Relaxed surfaces of LaNi3Ge3 (P4/nmm)

Miller indices refer to the conventional cell with roughly a = 4.2 Å, c = 12.7 Å. A slab's termination, or an adsorbate's site, needn't be the most stable one. Unless it was free, the lattice is the bulk crystal's, which may come from another functional.

A (001) slab (6 Ge, 2 La and 6 Ni atoms), relaxed in r2SCAN:
14
Lattice="4.1808 0 0 0 4.1808 0 0 0 28.0147" pbc="T T F"
Ge 3.136 3.136 8.058
Ni 3.136 1.045 9.048
Ni 1.045 3.136 9.048
Ge 1.045 1.045 10.132
La 3.136 3.136 11.583
Ge 1.045 1.045 12.859
Ni 3.136 1.045 14.007
Ni 1.045 3.136 14.007
Ge 3.136 3.136 15.156
La 1.045 1.045 16.432
Ge 3.136 3.136 17.882
Ni 3.136 1.045 18.967
Ni 1.045 3.136 18.967
Ge 1.045 1.045 19.957

A (104) slab (30 Ge, 10 La and 30 Ni atoms), relaxed in r2SCAN with the first 22 atoms held:
70
Lattice="4.1808 0 0 0 21.0108 0 0 0 27.4493" pbc="T T F"
Ni 3.136 18.177 11.616
Ge 3.136 15.606 11.689
Ni 1.045 5.205 11.826
Ni 3.136 13.243 12.036
Ni 1.045 16.513 12.882
Ni 3.136 3.541 13.092
Ge 1.045 14.151 13.229
Ni 1.045 11.579 13.302
Ge 3.136 1.201 13.469
Ge 1.045 9.134 13.54
La 1.045 19.712 13.635
La 3.136 6.716 13.814
Ge 3.136 17.294 13.909
Ge 1.045 4.216 13.98
Ni 3.136 14.849 14.147
Ge 3.136 12.278 14.22
Ni 1.045 1.877 14.357
Ni 3.136 9.916 14.567
Ni 1.045 13.185 15.413
Ni 3.136 0.213 15.623
Ni 1.045 8.252 15.833
Ge 1.045 10.823 15.76
Ge 1.045 20.597 7.917
Ni 1.045 1.844 8.436
Ni 3.136 10.07 8.524
Ge 1.045 15.749 8.533
Ni 1.045 18.114 8.497
Ge 3.136 2.87 8.61
Ge 3.136 7.76 8.633
La 1.045 5.327 8.696
Ge 1.045 11.031 8.701
La 3.136 13.492 8.809
Ge 3.136 19.064 8.85
Ni 3.136 0.43 9.106
Ni 1.045 8.68 9.178
Ni 3.136 16.716 9.459
Ni 1.045 19.943 10.336
Ge 1.045 17.53 10.737
Ni 3.136 6.681 10.773
Ge 3.136 4.388 10.899
Ni 1.045 14.842 10.877
Ge 1.045 12.44 10.974
La 1.045 2.015 11.148
La 3.136 10.051 11.273
Ge 3.136 20.586 11.349
Ge 1.045 7.559 11.362
Ge 1.045 5.843 16.1
Ge 3.136 18.869 16.087
La 1.045 16.377 16.176
La 3.136 3.402 16.301
Ge 3.136 13.988 16.475
Ge 1.045 1.03 16.55
Ni 3.136 11.586 16.572
Ge 3.136 8.898 16.712
Ni 1.045 19.748 16.676
Ni 3.136 6.485 17.113
Ni 1.045 9.712 17.991
Ni 1.045 4.987 18.344
Ni 3.136 17.748 18.272
Ge 1.045 7.364 18.599
La 1.045 12.936 18.641
Ge 3.136 15.397 18.748
La 3.136 0.091 18.753
Ge 1.045 2.548 18.839
Ge 1.045 18.668 18.816
Ge 3.136 10.68 18.916
Ni 1.045 16.358 18.926
Ni 3.136 3.574 19.014
Ni 3.136 8.315 18.952
Ge 3.136 5.831 19.532

A (105) slab (30 Ge, 10 La and 30 Ni atoms), relaxed in r2SCAN with the first 28 atoms held:
70
Lattice="4.1808 0 0 0 24.4697 0 0 0 27.5001" pbc="T T F"
Ge 1.045 6.299 11.987
Ni 1.045 3.933 12.12
La 3.136 8.803 12.08
Ge 1.045 11.236 12.058
Ni 1.045 13.693 12.074
Ni 1.045 18.643 12.166
Ge 1.045 16.258 12.267
Ge 3.136 14.293 13.059
Ni 3.136 2.147 13.207
Ni 3.136 11.907 13.16
La 1.045 21.747 13.247
Ni 3.136 16.857 13.253
Ge 3.136 19.314 13.269
Ge 3.136 24.251 13.34
Ge 1.045 2.727 14.16
Ge 1.045 7.664 14.231
Ni 1.045 10.121 14.247
Ni 1.045 0.362 14.293
La 3.136 5.231 14.254
Ni 1.045 15.072 14.34
Ge 1.045 12.686 14.441
Ge 3.136 10.721 15.233
Ni 3.136 8.335 15.334
Ni 3.136 13.286 15.426
Ge 3.136 15.743 15.442
La 1.045 18.176 15.42
Ni 3.136 23.045 15.38
Ge 3.136 20.68 15.513
Ni 1.045 1.109 8.393
Ge 1.045 23.273 8.507
Ge 3.136 2.072 8.627
Ni 3.136 24.197 8.905
La 1.045 4.46 9.065
Ge 3.136 6.821 9.241
Ni 3.136 9.118 9.354
Ge 1.045 10.049 9.635
Ge 1.045 14.732 9.835
Ge 1.045 19.517 9.781
Ni 1.045 7.669 9.896
La 3.136 12.453 9.962
Ni 1.045 17.071 10.089
Ni 1.045 21.745 10.278
Ge 3.136 17.946 10.646
Ge 3.136 22.67 10.79
Ni 3.136 15.568 10.937
La 1.045 0.787 11.125
Ge 3.136 3.23 11.114
Ni 3.136 20.267 11.097
Ni 3.136 5.532 11.258
Ni 1.045 21.447 16.242
La 3.136 1.721 16.375
Ni 1.045 6.712 16.403
Ge 1.045 23.749 16.386
Ni 1.045 11.411 16.563
Ge 1.045 4.308 16.71
Ge 1.045 9.033 16.854
Ni 3.136 5.234 17.222
Ni 3.136 9.908 17.411
La 1.045 14.526 17.538
Ni 3.136 19.309 17.604
Ge 3.136 7.461 17.719
Ge 3.136 12.247 17.665
Ge 3.136 16.93 17.865
Ni 1.045 17.86 18.146
Ge 1.045 20.157 18.259
La 3.136 22.518 18.435
Ni 1.045 2.782 18.595
Ge 1.045 0.437 18.873
Ge 3.136 3.706 18.993
Ni 3.136 1.4 19.107

A (103) slab (24 Ge, 8 La and 24 Ni atoms), relaxed in r2SCAN with the first 24 atoms held:
56
Lattice="4.1808 0 0 0 17.8634 0 0 0 27.9216" pbc="T T F"
Ge 3.136 17.132 11.607
Ni 3.136 8.323 11.728
La 3.136 11.569 11.993
Ni 3.136 14.843 12.285
Ge 3.136 6.061 12.433
Ge 1.045 9.118 12.511
Ni 1.045 0.336 12.659
La 1.045 3.609 12.952
Ni 1.045 6.855 13.217
Ge 1.045 15.91 13.338
Ge 3.136 1.255 13.566
Ni 1.045 13.375 13.774
Ni 3.136 16.731 14.148
Ge 1.045 10.988 14.356
Ge 3.136 14.197 14.584
Ni 3.136 5.388 14.705
La 3.136 8.634 14.97
Ni 3.136 11.907 15.262
Ge 3.136 3.126 15.41
Ge 1.045 6.182 15.488
Ni 1.045 15.264 15.636
La 1.045 0.674 15.929
Ni 1.045 3.92 16.194
Ge 1.045 12.974 16.315
Ni 1.045 1.257 8.252
Ge 1.045 16.805 8.473
Ge 3.136 2.339 8.56
La 3.136 14.612 9.056
Ni 3.136 11.21 9.244
Ge 1.045 12.162 9.343
Ni 3.136 17.85 9.299
Ge 3.136 8.942 9.488
Ni 1.045 3.286 9.756
La 1.045 6.635 10.019
Ni 1.045 9.861 10.167
Ge 1.045 1.014 10.48
Ge 3.136 4.268 10.465
Ni 1.045 16.228 10.929
Ni 3.136 1.902 11.187
Ge 1.045 13.875 11.358
Ge 3.136 16.232 16.564
Ni 1.045 10.341 16.734
Ni 3.136 13.879 16.993
Ge 3.136 11.229 17.442
Ge 1.045 7.975 17.457
Ni 3.136 2.382 17.755
La 3.136 5.608 17.903
Ni 3.136 8.957 18.165
Ge 1.045 3.301 18.433
Ge 3.136 0.081 18.579
Ni 1.045 12.256 18.623
Ni 1.045 1.033 18.678
La 1.045 15.495 18.866
Ge 1.045 9.904 19.362
Ge 3.136 13.301 19.449
Ni 3.136 10.986 19.67

A (001) slab (24 Ge, 8 La and 24 Ni atoms), relaxed in r2SCAN:
56
Lattice="8.3616 0 0 -4.1808 8.3616 0 0 0 28.0147" pbc="T T F"
Ge 2.689 0.75 8.162
Ge 6.87 0.75 8.162
Ge -0.596 4.931 8.162
Ge 3.584 4.931 8.162
Ni 0.599 1.191 9.05
Ni 4.78 1.191 9.05
Ni -1.412 2.918 9.037
Ni 2.768 2.918 9.037
Ni 1.493 5.372 9.05
Ni 5.674 5.372 9.05
Ni -0.676 7.099 9.037
Ni 3.505 7.099 9.037
Ge 0.74 3.318 10
Ge 4.921 3.318 10
Ge -2.828 7.499 10
Ge 1.353 7.499 10
La 3.154 1.163 11.572
La 7.335 1.163 11.572
La -1.062 5.344 11.572
La 3.119 5.344 11.572
Ge 0.939 3.309 12.87
Ge 5.12 3.309 12.87
Ge -3.027 7.49 12.87
Ge 1.154 7.49 12.87
Ni 0.923 1.23 13.994
Ni 5.104 1.23 13.994
Ni -1.18 3.156 14
Ni 3.001 3.156 14
Ni 1.169 5.411 13.994
Ni 5.35 5.411 13.994
Ni -0.909 7.337 14
Ni 3.272 7.337 14
Ge 3.04 1.083 15.121
Ge 7.221 1.083 15.121
Ge -0.948 5.264 15.121
Ge 3.233 5.264 15.121
La 1.008 3.188 16.415
La 5.189 3.188 16.415
La -3.096 7.369 16.415
La 1.084 7.369 16.415
Ge 2.829 1.169 17.985
Ge 7.01 1.169 17.985
Ge -0.737 5.35 17.985
Ge 3.444 5.35 17.985
Ni 0.677 0.767 18.949
Ni 4.858 0.767 18.949
Ni -0.596 3.223 18.935
Ni 3.584 3.223 18.935
Ni 1.415 4.948 18.949
Ni 5.596 4.948 18.949
Ni -1.492 7.403 18.935
Ni 2.689 7.403 18.935
Ge 1.495 2.78 19.824
Ge 5.676 2.78 19.824
Ge 0.597 6.96 19.824
Ge 4.778 6.96 19.824
